Relaxed crystal structures

Ba2CuNbO6 (I4/mmm), no spin, relaxed in r2SCAN:
{"group": "I4/mmm", "cell": {"a": 5.461, "c": 9.116}, "sites": [["Cu", "2a", 0, 0, 0], ["Nb", "2b", 0, 0, 0.5], ["Ba", "4d", 0, 0.5, 0.25], ["O", "4e", 0, 0, 0.2861], ["O", "8h", 0.2402, 0.2402, 0]]}

Ba2AgTaO6 (Fm-3m), relaxed in r2SCAN:
{"group": "Fm-3m", "cell": {"a": 8.287}, "sites": [["Ag", "4a", 0, 0, 0], ["Ta", "4b", 0.5, 0.5, 0.5], ["Ba", "8c", 0.25, 0.25, 0.25], ["O", "24e", 0.2615, 0, 0]]}
